Relaxed structures from a DFT study of cyclo[C(CH3)CH2CH2CHCH] adsorbed on Rh(211)

They can include metastable forms and reference structures, such as a clean host or a free molecule. Learned potentials proposed many of the starting structures, and made any amorphous part.

A slab (C6H9Rh72), relaxed in rev-vdW-DF2 with the first 36 atoms held:
87
Lattice="10.4379 0 0 -2.0876 10.227 0 0 0 25" pbc="T T F"
Rh 9.394 0.852 6
Rh 7.307 2.557 6
Rh 5.219 4.261 6
Rh 3.131 5.966 6
Rh 1.044 7.67 6
Rh -1.044 9.375 6
Rh 3.479 0 6.778
Rh 1.392 1.704 6.778
Rh -0.696 3.409 6.778
Rh 7.654 5.114 6.778
Rh 5.567 6.818 6.778
Rh 3.479 8.523 6.778
Rh 5.915 0.852 7.556
Rh 3.827 2.557 7.556
Rh 1.74 4.261 7.556
Rh -0.348 5.966 7.556
Rh 8.002 7.67 7.556
Rh 5.915 9.375 7.556
Rh 0 0 8.334
Rh 8.35 1.704 8.334
Rh 6.263 3.409 8.334
Rh 4.175 5.114 8.334
Rh 2.088 6.818 8.334
Rh 0 8.523 8.334
Rh 2.436 0.852 9.112
Rh 0.348 2.557 9.112
Rh 8.698 4.261 9.112
Rh 6.611 5.966 9.112
Rh 4.523 7.67 9.112
Rh 2.436 9.375 9.112
Rh 6.959 0 9.89
Rh 4.871 1.704 9.89
Rh 2.783 3.409 9.89
Rh 0.696 5.114 9.89
Rh -1.392 6.818 9.89
Rh 6.959 8.523 9.89
Rh 9.378 0.839 10.655
Rh 7.293 2.542 10.654
Rh 5.208 4.248 10.657
Rh 3.12 5.951 10.655
Rh 1.035 7.652 10.655
Rh -1.054 9.362 10.655
Rh 1.373 1.685 11.394
Rh 9.722 3.392 11.397
Rh 7.635 5.092 11.399
Rh 5.549 6.796 11.397
Rh 3.466 8.499 11.398
Rh 1.376 10.201 11.396
Rh 5.927 0.838 12.195
Rh 3.829 2.554 12.175
Rh 1.734 4.263 12.178
Rh -0.353 5.98 12.196
Rh 8.007 7.677 12.185
Rh 5.931 9.358 12.205
Rh 0.001 0.003 13.021
Rh 8.357 1.708 13.032
Rh 6.262 3.401 13.041
Rh 4.173 5.11 13.045
Rh 2.085 6.818 13.045
Rh -0.003 8.518 13.031
Rh 2.429 0.849 13.691
Rh 0.342 2.547 13.693
Rh 8.697 4.249 13.701
Rh 6.591 5.935 13.684
Rh 4.499 7.656 13.691
Rh 2.422 9.367 13.695
Rh 4.821 1.668 14.416
Rh 2.748 3.365 14.415
Rh 0.676 5.062 14.417
Rh 4.834 10.216 14.428
Rh 8.985 6.768 14.468
Rh 6.907 8.491 14.487
H 0.286 0.369 15.947
H -0.035 8.988 16.013
H 7.653 0.301 16.467
C 8.917 7.424 16.47
C 7.48 7.658 16.501
C 7.179 9.06 16.529
H 6.757 6.875 16.741
C -0.831 8.763 16.741
C -1.957 9.829 16.726
H -1.132 6.529 16.976
H 5.077 8.884 17.042
C 5.89 9.622 17.053
H 0.083 0.146 17.687
H -0.343 8.722 17.731
H 6.008 10.002 18.086

A slab (C6H9Rh72), relaxed in rev-vdW-DF2 with the first 36 atoms held:
87
Lattice="10.4379 0 0 -2.0876 10.227 0 0 0 25" pbc="T T F"
Rh 9.394 0.852 6
Rh 7.307 2.557 6
Rh 5.219 4.261 6
Rh 3.131 5.966 6
Rh 1.044 7.67 6
Rh -1.044 9.375 6
Rh 3.479 0 6.778
Rh 1.392 1.704 6.778
Rh -0.696 3.409 6.778
Rh 7.654 5.114 6.778
Rh 5.567 6.818 6.778
Rh 3.479 8.523 6.778
Rh 5.915 0.852 7.556
Rh 3.827 2.557 7.556
Rh 1.74 4.261 7.556
Rh -0.348 5.966 7.556
Rh 8.002 7.67 7.556
Rh 5.915 9.375 7.556
Rh 0 0 8.334
Rh 8.35 1.704 8.334
Rh 6.263 3.409 8.334
Rh 4.175 5.114 8.334
Rh 2.088 6.818 8.334
Rh 0 8.523 8.334
Rh 2.436 0.852 9.112
Rh 0.348 2.557 9.112
Rh 8.698 4.261 9.112
Rh 6.611 5.966 9.112
Rh 4.523 7.67 9.112
Rh 2.436 9.375 9.112
Rh 6.959 0 9.89
Rh 4.871 1.704 9.89
Rh 2.783 3.409 9.89
Rh 0.696 5.114 9.89
Rh -1.392 6.818 9.89
Rh 6.959 8.523 9.89
Rh 9.38 0.838 10.654
Rh 7.295 2.543 10.657
Rh 5.208 4.247 10.655
Rh 3.122 5.948 10.655
Rh 1.034 7.657 10.655
Rh -1.06 9.362 10.655
Rh 1.371 1.687 11.397
Rh 9.723 3.388 11.399
Rh 7.637 5.091 11.397
Rh 5.553 6.795 11.398
Rh 3.464 8.496 11.396
Rh 1.373 10.207 11.394
Rh 5.917 0.849 12.175
Rh 3.821 2.559 12.178
Rh 1.735 4.276 12.195
Rh -0.344 5.973 12.186
Rh 8.018 7.654 12.205
Rh 5.927 9.361 12.195
Rh 0.007 0.004 13.032
Rh 8.349 1.696 13.041
Rh 6.26 3.406 13.045
Rh 4.172 5.114 13.045
Rh 2.084 6.814 13.031
Rh 0.001 8.526 13.021
Rh 2.429 0.843 13.693
Rh 0.346 2.546 13.701
Rh 8.679 4.23 13.685
Rh 6.585 5.952 13.69
Rh 4.509 7.663 13.695
Rh 2.429 9.371 13.691
Rh 4.834 1.661 14.415
Rh 2.763 3.358 14.417
Rh 6.922 8.512 14.428
Rh 4.82 10.19 14.416
Rh 0.632 5.064 14.469
Rh 8.993 6.787 14.488
H 2.033 7.282 16.017
H 0.272 8.897 15.953
C 0.541 5.721 16.47
C -0.895 5.961 16.503
C -1.19 7.364 16.532
H 7.637 8.837 16.453
H 8.815 5.181 16.741
C 1.236 7.058 16.745
C 0.114 8.128 16.731
H 0.925 4.824 16.976
H 7.143 7.195 17.037
C 7.958 7.933 17.046
H 1.723 7.014 17.735
H 0.067 8.67 17.694
H 8.072 8.32 18.076

A slab (C6H9Rh72), relaxed in rev-vdW-DF2 with the first 36 atoms held:
87
Lattice="10.4379 0 0 -2.0876 10.227 0 0 0 25" pbc="T T F"
Rh 9.394 0.852 6
Rh 7.307 2.557 6
Rh 5.219 4.261 6
Rh 3.131 5.966 6
Rh 1.044 7.67 6
Rh -1.044 9.375 6
Rh 3.479 0 6.778
Rh 1.392 1.704 6.778
Rh -0.696 3.409 6.778
Rh 7.654 5.114 6.778
Rh 5.567 6.818 6.778
Rh 3.479 8.523 6.778
Rh 5.915 0.852 7.556
Rh 3.827 2.557 7.556
Rh 1.74 4.261 7.556
Rh -0.348 5.966 7.556
Rh 8.002 7.67 7.556
Rh 5.915 9.375 7.556
Rh 0 0 8.334
Rh 8.35 1.704 8.334
Rh 6.263 3.409 8.334
Rh 4.175 5.114 8.334
Rh 2.088 6.818 8.334
Rh 0 8.523 8.334
Rh 2.436 0.852 9.112
Rh 0.348 2.557 9.112
Rh 8.698 4.261 9.112
Rh 6.611 5.966 9.112
Rh 4.523 7.67 9.112
Rh 2.436 9.375 9.112
Rh 6.959 0 9.89
Rh 4.871 1.704 9.89
Rh 2.783 3.409 9.89
Rh 0.696 5.114 9.89
Rh -1.392 6.818 9.89
Rh 6.959 8.523 9.89
Rh 9.378 0.839 10.658
Rh 7.294 2.544 10.658
Rh 5.207 4.247 10.656
Rh 3.122 5.95 10.655
Rh 1.033 7.657 10.654
Rh -1.06 9.363 10.656
Rh 1.37 1.688 11.399
Rh 9.724 3.39 11.399
Rh 7.633 5.095 11.398
Rh 5.551 6.795 11.4
Rh 3.462 8.496 11.399
Rh 1.373 10.209 11.395
Rh 5.918 0.851 12.177
Rh 3.82 2.559 12.178
Rh 1.737 4.271 12.185
Rh -0.348 5.968 12.174
Rh 8.014 7.655 12.204
Rh 5.928 9.361 12.201
Rh 0.005 0.007 13.036
Rh 8.349 1.705 13.045
Rh 6.262 3.41 13.047
Rh 4.163 5.111 13.04
Rh 2.079 6.81 13.039
Rh 0.006 8.533 13.019
Rh 2.428 0.846 13.695
Rh 0.341 2.56 13.703
Rh 8.68 4.254 13.689
Rh 6.582 5.949 13.693
Rh 4.504 7.661 13.696
Rh 2.424 9.37 13.691
Rh 4.834 1.662 14.414
Rh 2.757 3.359 14.417
Rh 6.904 8.496 14.435
Rh 4.816 10.191 14.417
Rh 0.629 5.079 14.476
Rh 9.037 6.827 14.473
H 0.381 8.026 16.124
C -0.148 7.08 16.269
C 0.543 5.807 16.448
H 7.011 8.067 16.532
H 7.929 5.013 16.628
C 8.906 6.975 16.615
H 1.606 5.841 16.723
H 8.497 9.104 16.667
H -0.413 3.87 16.942
C 8.047 8.15 16.976
C 8.654 5.598 17.221
C -0.391 4.917 17.279
H 7.851 8.194 18.065
H 8.216 5.705 18.229
H -0.018 4.904 18.319

A slab (C6H9Rh72), relaxed in rev-vdW-DF2 with the first 36 atoms held:
87
Lattice="10.4379 0 0 -2.0876 10.227 0 0 0 25" pbc="T T F"
Rh 9.394 0.852 6
Rh 7.307 2.557 6
Rh 5.219 4.261 6
Rh 3.131 5.966 6
Rh 1.044 7.67 6
Rh -1.044 9.375 6
Rh 3.479 0 6.778
Rh 1.392 1.704 6.778
Rh -0.696 3.409 6.778
Rh 7.654 5.114 6.778
Rh 5.567 6.818 6.778
Rh 3.479 8.523 6.778
Rh 5.915 0.852 7.556
Rh 3.827 2.557 7.556
Rh 1.74 4.261 7.556
Rh -0.348 5.966 7.556
Rh 8.002 7.67 7.556
Rh 5.915 9.375 7.556
Rh 0 0 8.334
Rh 8.35 1.704 8.334
Rh 6.263 3.409 8.334
Rh 4.175 5.114 8.334
Rh 2.088 6.818 8.334
Rh 0 8.523 8.334
Rh 2.436 0.852 9.112
Rh 0.348 2.557 9.112
Rh 8.698 4.261 9.112
Rh 6.611 5.966 9.112
Rh 4.523 7.67 9.112
Rh 2.436 9.375 9.112
Rh 6.959 0 9.89
Rh 4.871 1.704 9.89
Rh 2.783 3.409 9.89
Rh 0.696 5.114 9.89
Rh -1.392 6.818 9.89
Rh 6.959 8.523 9.89
Rh 9.379 0.84 10.656
Rh 7.293 2.542 10.654
Rh 5.208 4.248 10.657
Rh 3.122 5.951 10.654
Rh 1.033 7.65 10.654
Rh -1.058 9.362 10.656
Rh 1.375 1.69 11.392
Rh 9.722 3.395 11.399
Rh 7.633 5.094 11.4
Rh 5.554 6.798 11.405
Rh 3.465 8.497 11.397
Rh 1.377 10.205 11.396
Rh 5.924 0.841 12.187
Rh 3.829 2.558 12.176
Rh 1.734 4.266 12.175
Rh -0.365 5.978 12.193
Rh 8.006 7.672 12.195
Rh 5.93 9.361 12.204
Rh 0.005 0.008 13.026
Rh 8.356 1.704 13.026
Rh 6.267 3.404 13.041
Rh 4.171 5.113 13.04
Rh 2.082 6.819 13.045
Rh 0.003 8.531 13
Rh 2.43 0.853 13.697
Rh 0.339 2.547 13.694
Rh 8.697 4.26 13.694
Rh 6.605 5.936 13.69
Rh 4.49 7.66 13.692
Rh 2.421 9.373 13.695
Rh 4.826 1.668 14.414
Rh 2.742 3.367 14.415
Rh 0.677 5.059 14.409
Rh 4.824 10.208 14.421
Rh 9.035 6.784 14.543
Rh 6.902 8.505 14.477
H -0.356 7.974 15.629
H -1.225 10.097 16.111
C 8.282 6.952 16.497
C 7.024 7.699 16.494
C 7.282 9.108 16.504
H 8.649 0.917 16.555
C -1.021 7.94 16.6
H 5.264 9.903 16.713
H 6.069 7.239 16.754
C -1.672 9.327 16.764
H 8.335 5.97 16.977
C 6.315 10.156 16.976
H -0.266 7.675 17.353
H -1.545 9.675 17.808
H 8.429 0.023 18.08

A slab (C6H9Rh72), relaxed in rev-vdW-DF2 with the first 36 atoms held:
87
Lattice="10.4379 0 0 -2.0876 10.227 0 0 0 25" pbc="T T F"
Rh 9.394 0.852 6
Rh 7.307 2.557 6
Rh 5.219 4.261 6
Rh 3.131 5.966 6
Rh 1.044 7.67 6
Rh -1.044 9.375 6
Rh 3.479 0 6.778
Rh 1.392 1.704 6.778
Rh -0.696 3.409 6.778
Rh 7.654 5.114 6.778
Rh 5.567 6.818 6.778
Rh 3.479 8.523 6.778
Rh 5.915 0.852 7.556
Rh 3.827 2.557 7.556
Rh 1.74 4.261 7.556
Rh -0.348 5.966 7.556
Rh 8.002 7.67 7.556
Rh 5.915 9.375 7.556
Rh 0 0 8.334
Rh 8.35 1.704 8.334
Rh 6.263 3.409 8.334
Rh 4.175 5.114 8.334
Rh 2.088 6.818 8.334
Rh 0 8.523 8.334
Rh 2.436 0.852 9.112
Rh 0.348 2.557 9.112
Rh 8.698 4.261 9.112
Rh 6.611 5.966 9.112
Rh 4.523 7.67 9.112
Rh 2.436 9.375 9.112
Rh 6.959 0 9.89
Rh 4.871 1.704 9.89
Rh 2.783 3.409 9.89
Rh 0.696 5.114 9.89
Rh -1.392 6.818 9.89
Rh 6.959 8.523 9.89
Rh 9.382 0.838 10.655
Rh 7.295 2.541 10.658
Rh 5.208 4.245 10.656
Rh 3.117 5.952 10.655
Rh 1.03 7.656 10.656
Rh -1.055 9.362 10.657
Rh 1.373 1.685 11.395
Rh 9.726 3.382 11.4
Rh 7.641 5.091 11.391
Rh 5.55 6.8 11.39
Rh 3.457 8.506 11.396
Rh 1.374 10.207 11.4
Rh 5.902 0.864 12.197
Rh 3.827 2.553 12.19
Rh 1.748 4.246 12.2
Rh -0.341 5.954 12.19
Rh 8.004 7.668 12.174
Rh 5.909 9.377 12.175
Rh 8.337 1.701 13.041
Rh 6.255 3.407 13.03
Rh 4.182 5.125 13.012
Rh 2.09 6.814 13.033
Rh -0.002 8.519 13.047
Rh 8.347 10.225 13.042
Rh 2.41 0.835 13.683
Rh 0.322 2.54 13.695
Rh 8.678 4.251 13.693
Rh 6.602 5.957 13.687
Rh 4.516 7.658 13.692
Rh 2.43 9.353 13.696
Rh 0.638 5.086 14.417
Rh 8.995 6.778 14.415
Rh 6.923 8.476 14.412
Rh 4.858 10.159 14.412
Rh 4.856 1.698 14.504
Rh 2.761 3.417 14.472
H 4.288 0.709 16.108
C 3.892 3.89 16.244
H 4.147 4.952 16.2
C 4.908 2.843 16.275
H 5.954 3.101 16.465
C 2.617 3.364 16.631
H 1.41 5.174 16.642
H 2.091 1.232 16.812
C 4.282 1.595 16.857
H 0.518 3.665 17.05
C 2.822 1.963 17.194
C 1.48 4.191 17.157
H 4.863 1.173 17.691
H 1.617 4.414 18.234
H 2.694 2.004 18.294
